Relaxed crystal structures

BaCaP (Pnma), relaxed in LDA:
{"group": "Pnma", "cell": {"a": 12.101, "b": 4.39, "c": 7.536}, "sites": [["Ca", "4c", 0.1523, 0.25, 0.6547], ["Ba", "4c", 0.0985, 0.25, 0.1701], ["P", "4c", 0.8309, 0.25, 0.1015]]}

Ba2P (Pnma), relaxed in r2SCAN:
{"group": "Pnma", "cell": {"a": 7.887, "b": 5.044, "c": 10.652}, "sites": [["Ba", "4c", 0.0471, 0.25, 0.1686], ["Ba", "4c", 0.1305, 0.25, 0.5714], ["P", "4c", 0.2222, 0.25, 0.8759]]}

Ba2P (Fm-3m), relaxed in r2SCAN:
{"group": "Fm-3m", "cell": {"a": 7.688}, "sites": [["Ba", "8c", 0.25, 0.25, 0.25], ["P", "4a", 0, 0, 0]]}

Ra2P (Pnma), relaxed in r2SCAN:
{"group": "Pnma", "cell": {"a": 15.986, "b": 4.847, "c": 8.159}, "sites": [["Ra", "4c", 0.2085, 0.25, 0.7722], ["Ra", "4c", 0.0408, 0.25, 0.212], ["P", "4c", 0.8654, 0.25, -0.0037]]}
